Relaxed surfaces of CoTe2O5 (Pnma)

Miller indices refer to the conventional cell with roughly a = 9.1 Å, b = 12.3 Å, c = 8.7 Å. A slab's termination, or an adsorbate's site, needn't be the most stable one. Unless it was free, the lattice is the bulk crystal's, which may come from another functional.

A (011) slab with H added as an adsorbate (16 Co, 1 H, 80 O and 32 Te atoms, net moment 1 μB), relaxed in r2SCAN+U with the first 38 atoms held:
129
Lattice="8.949 0 0 0 14.9594 0 0 0 29.6162" pbc="T T F"
O 0.933 7.077 6.076
O 3.575 14.558 6.078
Te 3.872 1.422 6.216
Te 0.64 8.9 6.215
O 5.51 1.427 7.079
O 7.951 8.908 7.079
Co 0.203 5.806 7.328
Co 4.309 13.286 7.327
O 1.417 4.296 7.419
O 3.095 11.776 7.416
Te 5.744 4.248 7.714
Te 7.716 11.727 7.715
O 3.058 1.882 7.889
O 7.469 4.891 7.919
O 1.456 9.357 7.888
O 5.99 12.368 7.919
O 4.896 5.881 8.228
O 8.56 13.362 8.23
Te 1.561 3.283 8.954
O 0.166 6.831 9.043
Te 2.95 10.762 8.951
O 4.346 14.311 9.042
Co 4.721 1.37 9.109
Co 8.741 8.849 9.109
O 5.636 3.242 9.297
O 7.824 10.721 9.297
O 3.01 4.21 9.722
Te 3.663 6.43 9.686
O 1.498 11.687 9.715
Te 0.849 13.908 9.684
O 8.856 0.655 9.797
O 4.607 8.135 9.797
O 0.286 4.317 10.158
O 4.22 11.799 10.158
Te 8.109 5.892 10.326
Te 5.351 13.371 10.325
O 6.152 0.625 10.431
O 7.312 8.106 10.432
O 3.499 1.711 10.895
O 4.805 5.62 10.944
O 1.015 9.192 10.895
O 8.656 13.099 10.944
Te 7.644 1.556 11.037
Te 5.818 9.037 11.036
Co 4.471 3.592 11.059
Co 0.041 11.072 11.059
O 2.819 7.099 11.734
O 1.696 14.576 11.731
O 0.148 6.528 11.848
O 4.368 14.006 11.852
O 6.018 2.968 12.248
O 7.448 10.45 12.252
Te 3.165 0.587 12.355
Te 1.348 8.068 12.356
O 7.959 0.56 12.609
O 5.502 8.042 12.607
Co 4.439 6.212 12.84
Co 0.079 13.691 12.839
O 3.557 4.173 12.958
O 0.959 11.656 12.955
Te 1.676 4.02 13.064
Te 2.839 11.498 13.059
O 1.598 2.129 13.251
O 2.91 9.608 13.259
O 6.087 5.388 13.85
O 7.387 12.865 13.867
Te 6.145 3.5 14.048
Te 7.316 10.972 14.054
O 8.024 3.333 14.171
O 5.436 10.813 14.164
Co 8.909 1.303 14.279
Co 4.551 8.774 14.278
O 3.489 6.946 14.51
O 1.024 14.435 14.507
Te 7.652 6.929 14.781
Te 5.835 14.398 14.77
O 1.536 4.543 14.865
O 2.984 12.04 14.854
O 4.645 1 15.271
O 8.825 8.483 15.297
O 7.305 0.406 15.394
O 6.165 7.88 15.389
Co -0.001 3.918 16.065
Te 3.166 5.953 16.083
Co 4.517 11.391 16.053
Te 1.356 13.438 16.074
O 0.343 1.89 16.175
O 7.977 5.801 16.241
O 4.179 9.358 16.171
O 5.49 13.28 16.234
O 1.677 6.891 16.682
O 2.838 14.393 16.677
Te 3.66 1.634 16.79
Te 0.874 9.127 16.813
O 4.777 3.222 16.97
O 8.706 10.702 16.992
O 4.382 6.841 17.325
O 0.146 14.327 17.33
Te 8.157 1.077 17.437
O 7.507 3.297 17.424
Te 5.321 8.551 17.431
O 5.984 10.756 17.372
O 1.177 4.268 17.816
O 3.334 11.731 17.781
Co 0.264 6.151 18.019
Co 4.243 13.631 18.003
O 4.666 0.699 18.073
O 8.835 8.173 18.098
Te 6.055 4.229 18.185
Te 7.388 11.706 18.189
O 0.46 1.614 18.885
O 4.083 9.104 18.885
O 3.001 2.628 19.236
O 1.532 10.124 19.23
O 5.754 12.93 19.226
O 7.568 5.641 19.258
Te 1.272 3.272 19.404
Te 3.268 10.761 19.386
O 5.902 3.216 19.718
O 7.554 10.685 19.717
Co 4.685 1.705 19.803
Co 8.807 9.201 19.813
O 3.444 13.615 19.893
O 1.086 6.064 20.034
H 2.812 14.251 20.248
Te 8.406 6.088 20.921
Te 5.472 13.53 21.045
O 5.36 0.431 21.056
O 8.129 7.913 21.075

A (011) slab with H added as an adsorbate (16 Co, 1 H, 80 O and 32 Te atoms, net moment 1 μB), relaxed in r2SCAN+U with the first 38 atoms held:
129
Lattice="8.949 0 0 0 14.9594 0 0 0 29.6162" pbc="T T F"
O 0.933 7.077 6.076
O 3.575 14.558 6.078
Te 3.872 1.422 6.216
Te 0.64 8.9 6.215
O 5.51 1.427 7.079
O 7.951 8.908 7.079
Co 0.203 5.806 7.328
Co 4.309 13.286 7.327
O 1.417 4.296 7.419
O 3.095 11.776 7.416
Te 5.744 4.248 7.714
Te 7.716 11.727 7.715
O 3.058 1.882 7.889
O 7.469 4.891 7.919
O 1.456 9.357 7.888
O 5.99 12.368 7.919
O 4.896 5.881 8.228
O 8.56 13.362 8.23
Te 1.561 3.283 8.954
O 0.166 6.831 9.043
Te 2.95 10.762 8.951
O 4.346 14.311 9.042
Co 4.721 1.37 9.109
Co 8.741 8.849 9.109
O 5.636 3.242 9.297
O 7.824 10.721 9.297
O 3.01 4.21 9.722
Te 3.663 6.43 9.686
O 1.498 11.687 9.715
Te 0.849 13.908 9.684
O 8.856 0.655 9.797
O 4.607 8.135 9.797
O 0.286 4.317 10.158
O 4.22 11.799 10.158
Te 8.109 5.892 10.326
Te 5.351 13.371 10.325
O 6.152 0.625 10.431
O 7.312 8.106 10.432
O 3.498 1.712 10.891
O 4.807 5.622 10.945
O 1.019 9.19 10.889
O 8.656 13.099 10.943
Te 7.644 1.559 11.033
Te 5.817 9.034 11.041
Co 4.471 3.594 11.059
Co 0.041 11.072 11.056
O 2.819 7.095 11.734
O 1.69 14.579 11.727
O 4.361 14.007 11.846
O 0.146 6.529 11.85
O 6.02 2.975 12.247
O 7.444 10.446 12.243
Te 3.16 0.589 12.35
Te 1.348 8.068 12.352
O 7.961 0.567 12.608
O 5.502 8.038 12.616
Co 4.428 6.211 12.843
Co 0.079 13.693 12.836
O 3.556 4.175 12.952
O 0.961 11.654 12.952
Te 1.677 4.021 13.079
Te 2.841 11.496 13.075
O 1.596 2.129 13.245
O 2.919 9.606 13.264
O 7.378 12.867 13.829
O 6.048 5.374 13.888
Te 7.32 10.979 14.045
Te 6.15 3.482 14.054
O 8.034 3.341 14.162
O 5.439 10.809 14.168
Co 8.91 1.303 14.281
Co 4.564 8.789 14.294
O 3.501 6.965 14.529
O 1.032 14.436 14.509
Te 5.826 14.429 14.721
Te 7.628 6.908 14.76
O 1.572 4.519 14.889
O 2.964 12.012 14.879
O 4.625 1.007 15.238
O 8.874 8.405 15.226
O 7.299 0.402 15.394
O 6.177 7.9 15.412
Co 0.009 3.909 16.059
Te 3.206 5.962 16.099
Co 4.534 11.403 16.06
Te 1.358 13.446 16.081
O 0.336 1.886 16.181
O 7.976 5.783 16.217
O 4.194 9.391 16.206
O 5.429 13.294 16.151
O 1.686 6.853 16.694
O 2.847 14.381 16.685
Te 3.639 1.63 16.772
Te 0.91 9.054 16.752
O 8.746 10.635 16.799
O 4.759 3.214 16.949
O 0.171 14.358 17.348
Te 8.136 1.08 17.439
O 7.484 3.292 17.386
O 4.361 6.904 17.366
Te 5.358 8.59 17.446
O 6.036 10.782 17.4
O 1.18 4.248 17.822
O 3.357 11.766 17.831
Te 7.544 11.814 17.936
O 4.671 0.693 18.035
Co 0.253 6.116 17.999
O 8.81 8.138 18.028
Co 4.325 13.633 17.963
Te 6.046 4.24 18.147
O 0.402 1.636 18.914
O 4.212 9.216 18.982
O 6.118 13.254 19.041
O 1.484 10.039 19.095
O 3.008 2.559 19.174
O 7.567 5.581 19.229
Te 1.301 3.245 19.403
Te 3.172 10.766 19.408
O 5.878 3.248 19.693
Co 4.729 1.691 19.76
Co 8.785 9.085 19.779
O 1.07 6.066 20.029
O 7.418 10.457 19.965
O 3.7 13.522 20.037
H 6.555 10.033 20.073
Te 5.395 13.58 20.783
Te 8.39 6.009 20.905
O 5.582 0.454 20.971
O 8.064 7.823 21.058

A (011) slab with H added as an adsorbate (16 Co, 1 H, 80 O and 32 Te atoms, net moment 1 μB), relaxed in r2SCAN+U with the first 38 atoms held:
129
Lattice="8.949 0 0 0 14.9594 0 0 0 29.6162" pbc="T T F"
O 0.933 7.077 6.076
O 3.575 14.558 6.078
Te 3.872 1.422 6.216
Te 0.64 8.9 6.215
O 5.51 1.427 7.079
O 7.951 8.908 7.079
Co 0.203 5.806 7.328
Co 4.309 13.286 7.327
O 1.417 4.296 7.419
O 3.095 11.776 7.416
Te 5.744 4.248 7.714
Te 7.716 11.727 7.715
O 3.058 1.882 7.889
O 7.469 4.891 7.919
O 1.456 9.357 7.888
O 5.99 12.368 7.919
O 4.896 5.881 8.228
O 8.56 13.362 8.23
Te 1.561 3.283 8.954
O 0.166 6.831 9.043
Te 2.95 10.762 8.951
O 4.346 14.311 9.042
Co 4.721 1.37 9.109
Co 8.741 8.849 9.109
O 5.636 3.242 9.297
O 7.824 10.721 9.297
O 3.01 4.21 9.722
Te 3.663 6.43 9.686
O 1.498 11.687 9.715
Te 0.849 13.908 9.684
O 8.856 0.655 9.797
O 4.607 8.135 9.797
O 0.286 4.317 10.158
O 4.22 11.799 10.158
Te 8.109 5.892 10.326
Te 5.351 13.371 10.325
O 6.152 0.625 10.431
O 7.312 8.106 10.432
O 3.493 1.711 10.886
O 4.804 5.62 10.945
O 1.016 9.193 10.892
O 8.657 13.099 10.946
Te 7.646 1.551 11.042
Te 5.819 9.038 11.038
Co 4.469 3.593 11.056
Co 0.044 11.073 11.061
O 2.818 7.103 11.731
O 1.691 14.574 11.73
O 4.366 14.009 11.849
O 0.147 6.528 11.85
O 6.017 2.97 12.235
Te 3.161 0.589 12.349
O 7.455 10.442 12.253
Te 1.346 8.069 12.353
O 7.96 0.552 12.615
O 5.499 8.044 12.61
Co 4.433 6.215 12.839
Co 0.092 13.683 12.847
O 3.55 4.174 12.958
O 0.973 11.665 12.957
Te 1.668 4.019 13.065
Te 2.852 11.507 13.079
O 1.595 2.128 13.258
O 2.909 9.617 13.274
O 6.073 5.382 13.852
O 7.425 12.84 13.889
Te 6.138 3.492 14.038
Te 7.324 10.95 14.061
O 8.02 3.323 14.16
O 5.438 10.808 14.162
Co 8.917 1.302 14.286
Co 4.542 8.784 14.283
O 3.48 6.963 14.506
O 1.037 14.446 14.531
Te 5.838 14.393 14.742
Te 7.643 6.92 14.769
O 1.52 4.542 14.864
O 2.99 12.048 14.878
O 4.64 0.986 15.138
O 8.822 8.465 15.26
O 7.308 0.403 15.385
O 6.155 7.882 15.384
Co 8.912 3.907 16.045
Te 3.166 5.963 16.078
Co 4.525 11.383 16.055
Te 1.352 13.467 16.113
O 0.322 1.882 16.21
O 7.956 5.795 16.233
O 4.17 9.353 16.2
O 5.494 13.29 16.225
Te 3.647 1.663 16.677
O 1.657 6.873 16.673
O 2.83 14.431 16.734
Te 0.902 9.093 16.774
O 4.694 3.317 16.859
O 8.803 10.714 16.957
O 6.093 10.693 17.21
O 7.396 3.251 17.316
O 4.355 6.865 17.339
Te 8.065 1.074 17.409
Te 5.376 8.542 17.403
O 0.144 14.358 17.362
O 4.807 0.773 17.846
O 1.122 4.243 17.787
O 3.349 11.799 17.819
Co 4.314 13.694 17.95
Co 0.233 6.138 18.003
O 8.805 8.162 18.035
Te 7.423 11.67 18.132
Te 5.966 4.143 18.166
O 2.916 2.353 18.906
O 0.184 1.715 18.997
O 4.286 9.214 18.959
O 1.619 9.972 19.139
O 5.702 12.6 19.162
Te 1.312 3.206 19.331
O 7.601 5.544 19.298
Te 3.285 10.758 19.382
O 5.765 3.013 19.61
O 7.642 10.653 19.656
Co 4.546 1.455 19.776
Co 8.848 9.144 19.769
O 1.121 6.125 19.98
O 4.071 14.397 19.954
Te 5.611 13.691 20.807
Te 8.469 6.079 20.911
O 8.125 7.897 21.048
O 5.567 0.834 21.418
H 6.431 1.253 21.514

A (011) slab with H added as an adsorbate (16 Co, 1 H, 80 O and 32 Te atoms, net moment 1 μB), relaxed in r2SCAN+U with the first 38 atoms held:
129
Lattice="8.949 0 0 0 14.9594 0 0 0 29.6162" pbc="T T F"
O 0.933 7.077 6.076
O 3.575 14.558 6.078
Te 3.872 1.422 6.216
Te 0.64 8.9 6.215
O 5.51 1.427 7.079
O 7.951 8.908 7.079
Co 0.203 5.806 7.328
Co 4.309 13.286 7.327
O 1.417 4.296 7.419
O 3.095 11.776 7.416
Te 5.744 4.248 7.714
Te 7.716 11.727 7.715
O 3.058 1.882 7.889
O 7.469 4.891 7.919
O 1.456 9.357 7.888
O 5.99 12.368 7.919
O 4.896 5.881 8.228
O 8.56 13.362 8.23
Te 1.561 3.283 8.954
O 0.166 6.831 9.043
Te 2.95 10.762 8.951
O 4.346 14.311 9.042
Co 4.721 1.37 9.109
Co 8.741 8.849 9.109
O 5.636 3.242 9.297
O 7.824 10.721 9.297
O 3.01 4.21 9.722
Te 3.663 6.43 9.686
O 1.498 11.687 9.715
Te 0.849 13.908 9.684
O 8.856 0.655 9.797
O 4.607 8.135 9.797
O 0.286 4.317 10.158
O 4.22 11.799 10.158
Te 8.109 5.892 10.326
Te 5.351 13.371 10.325
O 6.152 0.625 10.431
O 7.312 8.106 10.432
O 3.5 1.711 10.895
O 4.805 5.62 10.945
O 1.016 9.191 10.895
O 8.655 13.098 10.943
Te 7.644 1.556 11.036
Te 5.818 9.037 11.037
Co 4.471 3.593 11.059
Co 0.041 11.071 11.058
O 2.818 7.098 11.735
O 1.695 14.576 11.729
O 0.147 6.527 11.85
O 4.367 14.007 11.851
O 6.017 2.969 12.248
O 7.449 10.447 12.252
Te 3.164 0.586 12.354
Te 1.347 8.067 12.356
O 7.958 0.56 12.608
O 5.502 8.041 12.608
Co 4.439 6.213 12.841
Co 0.077 13.691 12.835
O 3.556 4.174 12.96
O 0.96 11.655 12.953
Te 1.675 4.02 13.068
Te 2.841 11.497 13.056
O 1.598 2.129 13.253
O 2.911 9.607 13.261
O 6.089 5.39 13.851
O 7.388 12.862 13.864
Te 6.145 3.501 14.048
Te 7.317 10.971 14.053
O 8.025 3.331 14.172
O 5.437 10.81 14.164
Co 8.91 1.302 14.278
Co 4.553 8.775 14.282
O 3.488 6.948 14.514
O 1.021 14.433 14.502
Te 7.65 6.929 14.779
Te 5.833 14.399 14.771
O 1.536 4.54 14.87
O 2.984 12.042 14.851
O 4.65 1.006 15.259
O 8.825 8.487 15.298
O 7.309 0.403 15.397
O 6.166 7.88 15.39
Co 8.947 3.915 16.065
Te 3.166 5.959 16.089
Co 4.517 11.388 16.051
Te 1.354 13.435 16.067
O 0.342 1.886 16.18
O 7.977 5.801 16.24
O 4.176 9.356 16.177
O 5.495 13.28 16.234
O 1.674 6.899 16.686
O 2.838 14.389 16.655
Te 3.66 1.643 16.778
Te 0.879 9.119 16.813
O 4.773 3.227 16.962
O 8.718 10.713 16.995
O 4.373 6.851 17.336
O 0.147 14.324 17.33
Te 8.147 1.069 17.429
O 7.499 3.295 17.415
Te 5.323 8.558 17.44
O 5.996 10.753 17.356
O 1.173 4.265 17.82
O 3.33 11.72 17.766
O 4.674 0.697 18.049
Co 0.259 6.151 18.016
Co 4.224 13.63 17.995
O 8.823 8.173 18.092
Te 6.056 4.237 18.179
Te 7.399 11.697 18.18
O 0.434 1.616 18.901
O 4.11 9.13 18.903
O 2.997 2.591 19.2
O 1.535 10.099 19.217
O 5.721 12.931 19.237
O 7.56 5.631 19.252
Te 1.278 3.257 19.4
Te 3.256 10.774 19.383
O 5.892 3.22 19.711
O 7.554 10.676 19.709
Co 4.693 1.693 19.78
Co 8.802 9.191 19.812
O 3.37 13.617 19.853
O 1.07 6.091 20.033
H 2.713 14.259 20.146
Te 8.392 6.091 20.916
O 5.357 0.429 21.042
Te 5.44 13.527 21.047
O 8.092 7.912 21.069

A (011) slab with H added as an adsorbate (16 Co, 1 H, 80 O and 32 Te atoms, net moment 1 μB), relaxed in r2SCAN+U with the first 38 atoms held:
129
Lattice="8.949 0 0 0 14.9594 0 0 0 29.6162" pbc="T T F"
O 0.933 7.077 6.076
O 3.575 14.558 6.078
Te 3.872 1.422 6.216
Te 0.64 8.9 6.215
O 5.51 1.427 7.079
O 7.951 8.908 7.079
Co 0.203 5.806 7.328
Co 4.309 13.286 7.327
O 1.417 4.296 7.419
O 3.095 11.776 7.416
Te 5.744 4.248 7.714
Te 7.716 11.727 7.715
O 3.058 1.882 7.889
O 7.469 4.891 7.919
O 1.456 9.357 7.888
O 5.99 12.368 7.919
O 4.896 5.881 8.228
O 8.56 13.362 8.23
Te 1.561 3.283 8.954
O 0.166 6.831 9.043
Te 2.95 10.762 8.951
O 4.346 14.311 9.042
Co 4.721 1.37 9.109
Co 8.741 8.849 9.109
O 5.636 3.242 9.297
O 7.824 10.721 9.297
O 3.01 4.21 9.722
Te 3.663 6.43 9.686
O 1.498 11.687 9.715
Te 0.849 13.908 9.684
O 8.856 0.655 9.797
O 4.607 8.135 9.797
O 0.286 4.317 10.158
O 4.22 11.799 10.158
Te 8.109 5.892 10.326
Te 5.351 13.371 10.325
O 6.152 0.625 10.431
O 7.312 8.106 10.432
O 3.493 1.712 10.885
O 4.805 5.62 10.944
O 1.015 9.193 10.891
O 8.657 13.1 10.946
Te 7.646 1.55 11.042
Te 5.819 9.038 11.037
Co 4.469 3.593 11.055
Co 0.044 11.074 11.061
O 2.819 7.103 11.73
O 1.691 14.574 11.73
O 0.148 6.529 11.849
O 4.366 14.01 11.848
O 6.018 2.971 12.234
Te 3.161 0.59 12.348
O 7.453 10.444 12.253
Te 1.347 8.07 12.352
O 7.959 0.552 12.616
O 5.499 8.045 12.609
Co 4.434 6.215 12.838
Co 0.093 13.684 12.848
O 3.552 4.173 12.959
O 0.97 11.663 12.958
Te 1.671 4.017 13.066
Te 2.849 11.507 13.079
O 1.596 2.127 13.26
O 2.909 9.618 13.272
O 6.074 5.383 13.851
O 7.424 12.842 13.891
Te 6.142 3.492 14.037
Te 7.322 10.952 14.062
O 8.024 3.325 14.158
O 5.437 10.81 14.161
Co 8.917 1.302 14.287
Co 4.542 8.785 14.281
O 3.481 6.964 14.504
O 1.036 14.446 14.532
Te 5.838 14.394 14.742
Te 7.643 6.919 14.768
O 1.522 4.543 14.864
O 2.987 12.047 14.878
O 4.637 0.987 15.142
O 8.824 8.463 15.261
O 7.305 0.407 15.387
O 6.157 7.885 15.383
Co 8.917 3.907 16.044
Te 3.166 5.964 16.074
Co 4.524 11.384 16.053
Te 1.352 13.467 16.115
O 0.324 1.882 16.209
O 7.956 5.794 16.232
O 4.17 9.354 16.198
O 5.491 13.291 16.224
Te 3.65 1.662 16.683
O 1.658 6.873 16.671
O 2.829 14.432 16.737
Te 0.904 9.091 16.773
O 4.697 3.316 16.862
O 8.804 10.71 16.955
O 6.094 10.692 17.204
O 7.401 3.254 17.314
O 4.357 6.865 17.334
Te 8.068 1.078 17.412
Te 5.376 8.543 17.4
O 0.14 14.358 17.36
O 1.129 4.241 17.787
O 3.349 11.799 17.819
O 4.81 0.773 17.852
Co 0.236 6.135 18.002
O 8.807 8.16 18.035
Co 4.315 13.695 17.954
Te 7.423 11.667 18.129
Te 5.971 4.151 18.159
O 2.923 2.357 18.923
O 0.193 1.713 18.996
O 4.283 9.213 18.956
O 1.619 9.973 19.144
O 5.701 12.591 19.157
Te 1.316 3.208 19.335
O 7.604 5.545 19.295
Te 3.286 10.758 19.383
O 5.764 3.031 19.609
O 7.638 10.647 19.653
Co 4.562 1.458 19.782
Co 8.846 9.14 19.767
O 1.123 6.118 19.981
O 4.085 14.394 19.966
Te 5.629 13.677 20.804
Te 8.471 6.073 20.909
O 8.13 7.892 21.049
O 5.63 0.829 21.382
H 6.501 1.239 21.441

A (011) slab (16 Co, 80 O and 32 Te atoms), relaxed in r2SCAN+U with the first 38 atoms held:
128
Lattice="8.949 0 0 0 14.9594 0 0 0 29.6162" pbc="T T F"
O 0.933 7.077 6.076
O 3.575 14.558 6.078
Te 3.872 1.422 6.216
Te 0.64 8.9 6.215
O 5.51 1.427 7.079
O 7.951 8.908 7.079
Co 0.203 5.806 7.328
Co 4.309 13.286 7.327
O 1.417 4.296 7.419
O 3.095 11.776 7.416
Te 5.744 4.248 7.714
Te 7.716 11.727 7.715
O 3.058 1.882 7.889
O 7.469 4.891 7.919
O 1.456 9.357 7.888
O 5.99 12.368 7.919
O 4.896 5.881 8.228
O 8.56 13.362 8.23
Te 1.561 3.283 8.954
O 0.166 6.831 9.043
Te 2.95 10.762 8.951
O 4.346 14.311 9.042
Co 4.721 1.37 9.109
Co 8.741 8.849 9.109
O 5.636 3.242 9.297
O 7.824 10.721 9.297
O 3.01 4.21 9.722
Te 3.663 6.43 9.686
O 1.498 11.687 9.715
Te 0.849 13.908 9.684
O 8.856 0.655 9.797
O 4.607 8.135 9.797
O 0.286 4.317 10.158
O 4.22 11.799 10.158
Te 8.109 5.892 10.326
Te 5.351 13.371 10.325
O 6.152 0.625 10.431
O 7.312 8.106 10.432
O 3.5 1.712 10.893
O 4.806 5.621 10.944
O 1.015 9.192 10.893
O 8.657 13.1 10.944
Te 7.644 1.557 11.035
Te 5.818 9.037 11.036
Co 4.472 3.594 11.059
Co 0.042 11.073 11.058
O 2.819 7.099 11.732
O 1.695 14.578 11.73
O 0.148 6.528 11.848
O 4.366 14.008 11.849
O 6.018 2.973 12.248
O 7.445 10.452 12.248
Te 3.165 0.589 12.354
Te 1.348 8.068 12.354
O 7.961 0.562 12.607
O 5.502 8.043 12.608
Co 4.435 6.214 12.84
Co 0.08 13.693 12.839
O 3.556 4.176 12.954
O 0.96 11.656 12.954
Te 1.676 4.021 13.069
Te 2.841 11.501 13.067
O 1.6 2.13 13.251
O 2.915 9.611 13.257
O 6.075 5.389 13.862
O 7.389 12.867 13.863
Te 6.151 3.498 14.049
Te 7.314 10.977 14.05
O 8.032 3.343 14.161
O 5.433 10.821 14.162
Co 8.91 1.305 14.278
Co 4.554 8.785 14.28
O 3.489 6.957 14.512
O 1.027 14.437 14.511
Te 7.64 6.931 14.765
Te 5.825 14.413 14.763
O 1.547 4.542 14.871
O 2.972 12.029 14.868
O 4.625 0.994 15.266
O 8.841 8.47 15.269
O 7.296 0.42 15.387
O 6.169 7.899 15.39
Co 0 3.926 16.058
Te 3.173 5.963 16.085
Co 4.517 11.406 16.057
Te 1.346 13.444 16.084
O 0.334 1.898 16.174
O 7.975 5.806 16.224
O 4.182 9.378 16.176
O 5.488 13.288 16.223
O 1.676 6.891 16.685
O 2.838 14.378 16.686
Te 3.64 1.632 16.79
Te 0.88 9.106 16.792
O 4.765 3.207 16.958
O 8.702 10.68 16.959
O 4.378 6.868 17.328
O 0.135 14.344 17.325
Te 8.14 1.091 17.433
O 7.489 3.31 17.396
Te 5.326 8.572 17.436
O 5.979 10.79 17.392
O 1.165 4.277 17.821
O 3.354 11.762 17.819
Co 0.249 6.149 18.009
Co 4.273 13.634 18.004
O 4.651 0.692 18.068
O 8.824 8.167 18.076
Te 6.041 4.24 18.162
Te 7.427 11.716 18.163
O 0.422 1.64 18.894
O 4.095 9.126 18.896
O 2.998 2.623 19.193
O 7.531 5.641 19.227
O 1.521 10.112 19.197
O 5.933 13.112 19.226
Te 1.275 3.271 19.404
Te 3.244 10.759 19.403
O 5.893 3.228 19.697
O 7.571 10.702 19.697
Co 4.684 1.712 19.786
Co 8.788 9.194 19.79
O 1.035 6.087 20.041
O 3.486 13.592 20.034
Te 8.345 6.098 20.902
Te 5.122 13.583 20.898
O 5.434 0.445 21.03
O 8.053 7.922 21.038
